Relaxed structures from a DFT study of these cases:
- In in place of one Si atom in the top plane of the Si-terminated tetragonal WSi2(112) surface
- In in place of one Si atom 0.5 Å below the Si-terminated tetragonal WSi2(112) surface
- In in place of one Si atom 2.5 Å below the Si-terminated tetragonal WSi2(112) surface
- In in place of one Si atom 4.4 Å below the Si-terminated tetragonal WSi2(112) surface

They can include metastable forms, forms that only their symmetry keeps from distorting, and reference structures, such as a clean host or a free molecule. Many lattices were held, and may come from another functional. Learned potentials proposed many of the starting structures, and made any amorphous part.

A slab (1 In, 47 Si and 20 W atoms), relaxed in rev-vdW-DF2 with the first 20 atoms held:
68
Lattice="9.1245 0 0 -4.5622 9.0855 0 0 0 24" pbc="T T F"
Si 2.281 3.577 5.5
Si 6.843 3.577 5.5
Si -2.281 8.12 5.5
Si 2.281 8.12 5.5
Si 0 2.423 6.17
Si 4.562 2.423 6.17
Si 0 6.966 6.17
Si 4.562 6.966 6.17
W 2.281 1.302 6.821
W 6.843 1.302 6.821
W -2.281 5.844 6.821
W 2.281 5.844 6.821
Si 0 0.18 7.473
Si 4.562 0.18 7.473
Si 0 4.723 7.473
Si 4.562 4.723 7.473
Si 2.281 3.569 8.143
Si 6.843 3.569 8.143
Si -2.281 8.111 8.143
Si 2.281 8.111 8.143
W -0.002 2.438 8.811
W 4.564 2.438 8.811
W 0 6.979 8.809
W 4.561 6.979 8.809
Si 2.28 1.301 9.419
Si 6.843 1.303 9.421
Si -2.282 5.841 9.42
Si 2.28 5.842 9.417
Si 0.002 0.157 10.11
Si 4.564 0.158 10.11
Si 0 4.698 10.113
Si 4.567 4.698 10.113
W 2.281 3.568 10.755
W 6.845 3.568 10.777
W -2.282 8.111 10.751
W 2.282 8.114 10.757
Si -0.005 2.447 11.475
Si 4.567 2.448 11.477
Si 0 6.986 11.462
Si 4.563 6.985 11.462
Si 2.282 1.292 12.096
Si 6.844 1.3 12.102
Si -2.278 5.832 12.1
Si 2.283 5.838 12.094
W 0.007 0.156 12.723
W 4.557 0.157 12.721
W 0.009 4.705 12.727
W 4.559 4.705 12.725
Si 2.287 3.544 13.341
Si -2.276 8.086 13.342
Si 2.287 8.093 13.346
Si 6.84 3.557 13.432
Si -0.001 7.011 14.246
Si -0.014 2.464 14.28
Si 4.582 2.469 14.298
Si 4.557 7.007 14.253
W 6.85 1.208 14.644
W 2.287 5.813 14.647
W -2.272 5.852 14.65
W 2.287 1.263 14.651
Si -0.016 0.186 15.34
Si 4.536 0.184 15.336
Si -0.001 4.749 15.345
Si 4.563 4.743 15.347
Si 2.225 3.493 15.839
Si -2.432 8.042 15.847
Si 2.125 8.007 15.851
In 6.84 3.38 16.453

A slab (1 In, 47 Si and 20 W atoms), relaxed in rev-vdW-DF2 with the first 20 atoms held:
68
Lattice="9.1245 0 0 -4.5622 9.0855 0 0 0 24" pbc="T T F"
Si 2.281 3.577 5.5
Si 6.843 3.577 5.5
Si -2.281 8.12 5.5
Si 2.281 8.12 5.5
Si 0 2.423 6.17
Si 4.562 2.423 6.17
Si 0 6.966 6.17
Si 4.562 6.966 6.17
W 2.281 1.302 6.821
W 6.843 1.302 6.821
W -2.281 5.844 6.821
W 2.281 5.844 6.821
Si 0 0.18 7.473
Si 4.562 0.18 7.473
Si 0 4.723 7.473
Si 4.562 4.723 7.473
Si 2.281 3.569 8.143
Si 6.843 3.569 8.143
Si -2.281 8.111 8.143
Si 2.281 8.111 8.143
W 0 2.433 8.814
W 4.562 2.435 8.815
W 0 6.981 8.81
W 4.562 6.983 8.811
Si 2.278 1.297 9.418
Si 6.846 1.297 9.418
Si -2.281 5.844 9.414
Si 2.28 5.844 9.415
Si 0.001 0.158 10.144
Si 4.563 0.151 10.111
Si 0.001 4.696 10.106
Si 4.563 4.698 10.106
W 2.285 3.568 10.755
W 6.841 3.568 10.755
W -2.278 8.112 10.769
W 2.277 8.112 10.769
Si 4.561 6.986 11.442
Si 0 2.438 11.46
Si 4.563 2.438 11.457
Si -0.001 6.991 11.455
Si 2.286 1.295 12.098
Si 6.84 1.296 12.098
Si -2.276 5.84 12.088
Si 2.276 5.84 12.087
W 0 4.698 12.717
W 4.562 4.714 12.721
W 0.001 0.159 12.759
W 4.564 0.151 12.761
Si 2.283 3.549 13.341
Si 6.844 3.548 13.344
Si -2.316 8.114 13.376
Si 2.316 8.114 13.378
Si 4.563 6.938 14.142
Si -0.005 2.422 14.224
Si 4.559 2.49 14.239
Si 0.001 6.963 14.175
W 2.348 1.294 14.64
W 6.78 1.294 14.641
W -2.265 5.795 14.648
W 2.268 5.796 14.648
Si -0.017 4.686 15.322
Si 4.543 4.735 15.343
Si 4.561 0.199 15.383
Si -2.117 8.002 15.833
Si 2.092 8 15.837
Si 2.201 3.488 15.856
Si 6.713 3.494 15.865
In -0.005 0.214 15.985

A slab (1 In, 47 Si and 20 W atoms), relaxed in rev-vdW-DF2 with the first 20 atoms held:
68
Lattice="9.1245 0 0 -4.5622 9.0855 0 0 0 24" pbc="T T F"
Si 2.281 3.577 5.5
Si 6.843 3.577 5.5
Si -2.281 8.12 5.5
Si 2.281 8.12 5.5
Si 0 2.423 6.17
Si 4.562 2.423 6.17
Si 0 6.966 6.17
Si 4.562 6.966 6.17
W 2.281 1.302 6.821
W 6.843 1.302 6.821
W -2.281 5.844 6.821
W 2.281 5.844 6.821
Si 0 0.18 7.473
Si 4.562 0.18 7.473
Si 0 4.723 7.473
Si 4.562 4.723 7.473
Si 2.281 3.569 8.143
Si 6.843 3.569 8.143
Si -2.281 8.111 8.143
Si 2.281 8.111 8.143
W 0.004 2.434 8.814
W 4.558 2.434 8.812
W 0.002 6.983 8.807
W 4.561 6.984 8.808
Si 2.281 1.299 9.423
Si 6.843 1.295 9.416
Si -2.282 5.842 9.418
Si 2.281 5.84 9.416
Si 0.004 0.159 10.115
Si 4.56 0.158 10.115
Si 0.004 4.701 10.112
Si 4.563 4.702 10.112
W 6.843 3.567 10.707
W 2.282 3.558 10.755
W -2.281 8.107 10.763
W 2.28 8.111 10.759
Si -0.008 2.455 11.486
Si 4.578 2.453 11.483
Si 0.001 6.987 11.461
Si 4.563 6.989 11.462
Si 6.845 1.22 12.098
Si 2.28 1.288 12.103
Si -2.281 5.844 12.112
Si 2.282 5.848 12.093
W 0.007 0.149 12.748
W 4.559 0.153 12.746
W 0.076 4.749 12.711
W 4.486 4.741 12.716
Si 2.28 3.538 13.355
In 6.862 3.493 13.448
Si -2.279 8.084 13.37
Si 2.279 8.064 13.377
Si 4.546 7.003 14.235
Si 4.504 2.394 14.301
Si -0.003 6.995 14.258
Si 0.016 2.377 14.353
W 2.287 1.244 14.678
W 2.287 5.781 14.683
W -2.284 5.881 14.722
W 6.841 1.123 14.769
Si -0.014 0.124 15.394
Si 4.511 0.121 15.38
Si -0.077 4.731 15.356
Si 4.535 4.774 15.351
Si 1.981 3.458 15.862
Si 2.103 7.946 15.908
Si -2.44 8.029 15.905
Si 6.349 3.343 16.044

A slab (1 In, 47 Si and 20 W atoms), relaxed in rev-vdW-DF2 with the first 20 atoms held:
68
Lattice="9.1245 0 0 -4.5622 9.0855 0 0 0 24" pbc="T T F"
Si 2.281 3.577 5.5
Si 6.843 3.577 5.5
Si -2.281 8.12 5.5
Si 2.281 8.12 5.5
Si 0 2.423 6.17
Si 4.562 2.423 6.17
Si 0 6.966 6.17
Si 4.562 6.966 6.17
W 2.281 1.302 6.821
W 6.843 1.302 6.821
W -2.281 5.844 6.821
W 2.281 5.844 6.821
Si 0 0.18 7.473
Si 4.562 0.18 7.473
Si 0 4.723 7.473
Si 4.562 4.723 7.473
Si 2.281 3.569 8.143
Si 6.843 3.569 8.143
Si -2.281 8.111 8.143
Si 2.281 8.111 8.143
W 0 2.441 8.821
W 4.562 2.442 8.807
W 0 6.976 8.814
W 4.56 6.976 8.808
Si 2.28 1.303 9.42
Si 6.843 1.304 9.424
Si -2.281 5.836 9.419
Si 2.278 5.837 9.417
Si 0.003 0.159 10.099
Si 4.565 0.155 10.102
Si -0.002 4.691 10.121
Si 4.564 4.695 10.143
W 2.287 3.569 10.778
W 6.837 3.571 10.793
W -2.274 8.109 10.751
W 2.275 8.11 10.757
Si 4.563 2.432 11.434
Si 4.563 6.974 11.402
Si -0.01 2.455 11.5
Si 0 6.973 11.45
Si 2.27 1.285 12.096
Si 6.872 1.297 12.109
Si -2.291 5.843 12.106
Si 2.283 5.837 12.104
W 0.01 0.118 12.691
W 4.568 0.158 12.696
W -0.006 4.724 12.74
W 4.567 4.682 12.767
Si 2.131 3.531 13.358
Si -2.278 8.114 13.372
Si 2.3 8.101 13.364
Si 6.898 3.579 13.464
Si 4.653 2.354 14.048
Si 4.577 6.917 13.953
Si 0.002 7.01 14.218
W 2.29 1.263 14.644
Si -0.005 2.514 14.604
W 6.874 1.193 14.661
W -2.252 5.919 14.676
W 2.272 5.866 14.67
Si 0.031 0.095 15.307
Si 4.57 0.206 15.3
Si 0.008 4.806 15.421
Si 3.186 3.639 15.514
Si -2.131 8.14 15.924
Si 2.116 8.06 15.89
In 6.193 3.577 16.22
Si 4.627 6.745 16.276

A slab (1 In, 47 Si and 20 W atoms), relaxed in rev-vdW-DF2 with the first 20 atoms held:
68
Lattice="9.1245 0 0 -4.5622 9.0855 0 0 0 24" pbc="T T F"
Si 2.281 3.577 5.5
Si 6.843 3.577 5.5
Si -2.281 8.12 5.5
Si 2.281 8.12 5.5
Si 0 2.423 6.17
Si 4.562 2.423 6.17
Si 0 6.966 6.17
Si 4.562 6.966 6.17
W 2.281 1.302 6.821
W 6.843 1.302 6.821
W -2.281 5.844 6.821
W 2.281 5.844 6.821
Si 0 0.18 7.473
Si 4.562 0.18 7.473
Si 0 4.723 7.473
Si 4.562 4.723 7.473
Si 2.281 3.569 8.143
Si 6.843 3.569 8.143
Si -2.281 8.111 8.143
Si 2.281 8.111 8.143
W 4.562 2.446 8.735
W 0 2.427 8.803
W -0.001 6.978 8.804
W 4.562 6.976 8.818
Si 2.294 1.309 9.436
Si 6.831 1.309 9.436
Si -2.28 5.844 9.423
Si 2.28 5.844 9.423
Si 4.566 0.105 10.096
Si 0.003 0.153 10.116
Si 0.001 4.709 10.11
Si 4.564 4.705 10.123
W 6.914 3.605 10.749
W 2.211 3.605 10.751
W -2.283 8.107 10.77
W 2.285 8.107 10.769
Si 0.002 2.439 11.475
In 4.564 2.398 11.541
Si 0.001 6.963 11.474
Si 4.564 6.991 11.476
Si 2.233 1.256 12.143
Si 6.896 1.254 12.14
Si -2.274 5.835 12.116
Si 2.275 5.837 12.116
W 4.562 0.039 12.815
W 0.001 0.145 12.77
W 0.001 4.69 12.764
W 4.563 4.8 12.812
Si 2.304 3.547 13.358
Si 6.828 3.545 13.355
Si -2.269 8.068 13.375
Si 2.282 8.069 13.376
Si -0.007 2.462 14.264
Si -0.01 6.968 14.264
Si 4.547 6.99 14.254
Si 4.554 2.477 14.432
W 2.28 1.248 14.696
W 6.854 1.251 14.692
W -2.278 5.782 14.701
W 2.288 5.789 14.701
Si -0.038 0.188 15.397
Si 4.523 0.154 15.421
Si -0.025 4.721 15.387
Si 4.542 4.735 15.434
Si 2.07 3.453 15.872
Si 6.725 3.459 15.877
Si -2.535 7.987 15.863
Si 2.076 7.998 15.874
